Relaxed surfaces of LiRbK2Ge2Si2 (Pnma)

Miller indices refer to the conventional cell with roughly a = 7.8 Å, b = 9.8 Å, c = 12.5 Å. A slab's termination, or an adsorbate's site, needn't be the most stable one. Unless it was free, the lattice is the bulk crystal's, which may come from another functional.

A (001) slab (8 Ge, 8 K, 4 Li, 4 Rb and 8 Si atoms), relaxed in r2SCAN:
32
Lattice="7.7935 0 0 0 9.8189 0 0 0 26.8565" pbc="T T F"
K 2.524 5.364 8.095
K 2.524 9.364 8.095
Rb 5.202 2.455 9.049
Ge 7.732 7.364 9.036
Ge 1.165 2.455 9.116
Si 5.605 6.175 9.459
Si 5.605 8.554 9.459
Li 7.775 4.943 10.341
Li 7.775 9.786 10.341
Si 2.22 1.27 11.049
Si 2.22 3.639 11.049
Ge 6.647 7.364 11.429
Ge 0.071 2.455 11.47
Rb 2.774 7.364 11.601
K 5.151 0.524 12.647
K 5.151 4.386 12.647
K 1.254 0.524 14.21
K 1.254 4.386 14.21
Rb 6.671 7.364 15.256
Ge 3.967 2.455 15.387
Ge 2.75 7.364 15.428
Si 6.117 1.27 15.808
Si 6.117 3.639 15.808
Li 3.878 4.943 16.515
Li 3.878 9.786 16.515
Si 1.708 6.175 17.397
Si 1.708 8.554 17.397
Ge 5.062 2.455 17.741
Rb 1.306 2.455 17.807
Ge 3.835 7.364 17.821
K 6.421 5.364 18.761
K 6.421 9.364 18.761

A (101) slab (16 Ge, 16 K, 8 Li, 8 Rb and 16 Si atoms), relaxed in r2SCAN:
64
Lattice="9.8189 0 0 0 14.6962 0 0 0 28.6822" pbc="T T F"
Rb 2.455 7.635 8.346
K 5.264 4.125 8.658
K 9.464 4.125 8.658
Si 6.194 7.427 8.851
Si 8.534 7.427 8.851
Rb 2.455 1.222 9.4
Si 6.18 0.989 9.624
Si 8.549 0.989 9.624
K 5.219 10.79 9.551
K 9.509 10.79 9.551
Ge 7.364 13.518 9.572
Ge 2.455 12.662 10.416
Ge 7.364 5.862 10.463
Ge 7.364 8.361 10.902
Ge 2.455 4.873 11.033
Li 4.961 6.841 11.084
Li 9.768 6.841 11.084
Li 0.005 13.908 11.099
Li 4.905 13.908 11.099
Ge 7.364 0.278 11.741
Ge 2.455 7.416 11.698
K 5.497 3.075 12.223
K 9.231 3.075 12.223
Si 1.268 12.001 12.486
Si 3.641 12.001 12.486
Ge 2.455 14.207 12.543
Rb 7.364 11.421 12.865
Si 1.273 5.734 13.081
Si 3.636 5.734 13.081
K 0.472 9.074 14.011
K 4.437 9.074 14.011
Rb 7.364 6.142 14.11
Rb 2.455 2.586 14.573
K 5.382 14.35 14.671
K 9.347 14.35 14.671
Si 6.183 2.993 15.601
Si 8.546 2.993 15.601
Rb 2.455 12.003 15.817
Ge 7.364 9.217 16.139
Si 6.178 11.423 16.197
Si 8.551 11.423 16.197
K 0.588 5.652 16.459
K 4.322 5.652 16.459
Ge 2.455 8.45 16.941
Ge 7.364 1.312 16.984
Li 0.051 1.887 17.598
Li 4.858 1.887 17.598
Ge 7.364 3.855 17.649
Li 4.914 9.516 17.583
Li 9.814 9.516 17.583
Ge 2.455 0.367 17.78
Ge 2.455 2.866 18.219
Ge 7.364 10.762 18.267
Si 1.27 7.739 19.058
Si 3.639 7.739 19.058
Ge 2.455 9.906 19.11
K 0.31 12.634 19.131
K 4.6 12.634 19.131
Rb 7.364 7.505 19.282
Si 1.285 1.301 19.831
Si 3.624 1.301 19.831
K 0.355 4.602 20.024
K 4.554 4.602 20.024
Rb 7.364 1.093 20.336

A (010) slab (16 Ge, 16 K, 8 Li, 8 Rb and 16 Si atoms), relaxed in r2SCAN:
64
Lattice="7.7935 0 0 0 12.4595 0 0 0 35.5378" pbc="T T F"
Li 0.567 0.515 8.076
K 5.143 9.757 8.603
K 1.135 8.461 8.784
Si 5.984 6.61 9.179
Si 2.395 11.722 9.16
Ge 0.054 11.397 10.125
Rb 5.045 1.455 10.275
Ge 1.314 1.213 10.392
Rb 1.091 4.821 10.367
Ge 3.902 7.239 10.384
Ge 5.008 4.937 10.677
Si 2.133 11.616 11.49
Si 6.112 7.013 11.569
K 5.13 10.102 12.278
K 1.241 8.51 12.435
Li 0.012 0.033 12.738
Li 3.953 6.253 12.909
K 2.768 2.47 13.33
K 6.585 3.968 13.549
Si 5.617 0.689 13.978
Si 1.75 5.583 14.251
Ge 7.757 1.181 15.181
Ge 6.713 11.267 15.213
Rb 6.658 7.54 15.349
Rb 2.734 11.217 15.259
Ge 3.885 5.136 15.44
Ge 2.846 7.508 15.424
Si 5.593 0.749 16.342
Si 1.726 5.612 16.617
K 2.646 2.391 17.146
K 6.606 3.884 17.346
Li 7.764 0.021 17.649
Li 3.926 6.251 17.888
K 5.085 10.114 18.192
K 1.251 8.621 18.392
Si 2.171 11.842 18.921
Si 6.097 6.979 19.196
Ge 1.051 1.279 20.114
Ge 0.012 11.366 20.097
Rb 5.032 1.31 20.188
Rb 1.163 4.988 20.279
Ge 4.977 5.037 20.325
Ge 3.933 7.411 20.357
Si 2.146 11.812 21.287
Si 6.073 6.918 21.56
K 5.105 10.198 21.989
K 1.129 8.7 22.208
Li 7.737 0.024 22.629
Li 3.885 6.263 22.8
K 2.655 2.28 23.102
K 6.56 3.872 23.26
Si 5.579 0.783 23.969
Si 1.764 5.386 24.048
Ge 6.682 11.167 24.861
Ge 2.583 7.443 25.146
Ge 7.788 1.009 25.153
Rb 2.806 11.05 25.17
Rb 6.646 7.685 25.262
Ge 3.843 5.167 25.413
Si 5.706 0.381 26.358
Si 1.502 5.493 26.377
K 2.762 2.231 26.754
K 6.547 3.527 26.935
Li 3.329 6.745 27.462

A (013) slab (24 Ge, 24 K, 12 Li, 12 Rb and 24 Si atoms), relaxed in r2SCAN with the first 54 atoms held:
96
Lattice="7.7935 0 0 0 31.9834 0 0 0 31.6355" pbc="T T F"
Rb 2.741 1.432 12.21
Ge 6.711 1.448 12.173
Si 2.192 5.099 13.111
Si 1.705 21.09 13.111
K 2.674 13.656 13.431
K 1.223 29.648 13.431
Si 5.601 10.147 13.779
Ge 7.749 11.418 13.807
Si 6.089 26.139 13.779
Ge 3.941 27.41 13.807
Li 0 8.711 13.905
Li 3.897 24.703 13.905
Ge 0.044 6.004 14.003
Si 2.192 7.275 14.032
Ge 3.853 21.996 14.003
Si 1.705 23.267 14.032
K 5.12 3.766 14.38
K 6.57 19.758 14.38
Si 5.601 12.324 14.699
Si 6.089 28.315 14.699
Rb 6.638 -0.002 15.6
Ge 1.082 15.974 15.638
Rb 5.052 15.99 15.6
Ge 2.814 31.966 15.638
K 1.223 3.18 15.764
Li 0 13.233 15.818
K 2.674 19.172 15.764
Li 3.897 29.224 15.818
K 5.12 7.293 15.872
K 6.57 23.285 15.872
Rb 2.741 10.475 16.035
Ge 6.711 10.491 15.998
Rb 1.155 26.467 16.035
Ge 4.979 26.483 15.998
Si 2.192 14.142 16.936
Si 1.705 30.134 16.936
K 1.223 6.708 17.256
K 2.674 22.7 17.256
Si 6.089 3.198 17.604
Ge 3.941 4.469 17.632
Si 5.601 19.19 17.604
Ge 7.749 20.461 17.632
Li 3.897 1.763 17.73
Li 0 17.754 17.73
Ge 0.044 15.047 17.829
Ge 3.853 31.039 17.829
Si 1.705 0.327 17.857
Si 2.192 16.318 17.857
K 5.12 12.809 18.205
K 6.57 28.801 18.205
Si 6.089 5.375 18.524
Si 5.601 21.367 18.524
Rb 6.638 9.042 19.425
Ge 2.814 9.026 19.463
Li 0.824 27.414 7.873
Ge 1.456 29.864 7.9
Rb 5.25 30.01 7.937
K 2.514 1.031 8.227
Si 2.582 28.169 9.437
K 2.502 4.634 9.792
Si 5.594 1.085 9.913
Ge 7.7 2.392 9.914
Ge 0.185 28.817 9.966
Si 2.157 30.319 10.234
Li 7.753 31.672 10.209
K 4.607 25.89 10.725
Si 5.578 3.277 10.811
Ge 1.099 6.931 11.813
Rb 5.179 6.953 11.809
Rb 6.747 22.708 11.841
Ge 2.792 22.93 11.804
K 5.151 29.975 11.91
Li 7.752 4.138 12.03
K 1.183 26.122 12.029
K 2.54 9.993 12.074
K 6.437 0.481 19.561
Li 3.855 6.335 19.606
K 5.08 16.335 19.606
K 1.254 12.482 19.726
Rb 1.282 3.521 19.827
Ge 4.996 3.543 19.822
Ge 6.689 19.527 19.831
Rb 2.85 19.749 19.795
Si 1.681 7.197 20.824
K 0.71 16.568 20.911
Li 3.857 10.785 21.427
Si 6.054 12.138 21.402
Ge 3.804 8.082 21.722
Si 1.697 9.388 21.722
Ge 4.082 13.64 21.67
K 6.398 5.84 21.844
Si 6.479 14.288 22.199
K 6.41 9.443 23.409
Rb 1.353 12.447 23.699
Ge 5.352 12.593 23.736
Li 4.721 15.044 23.763
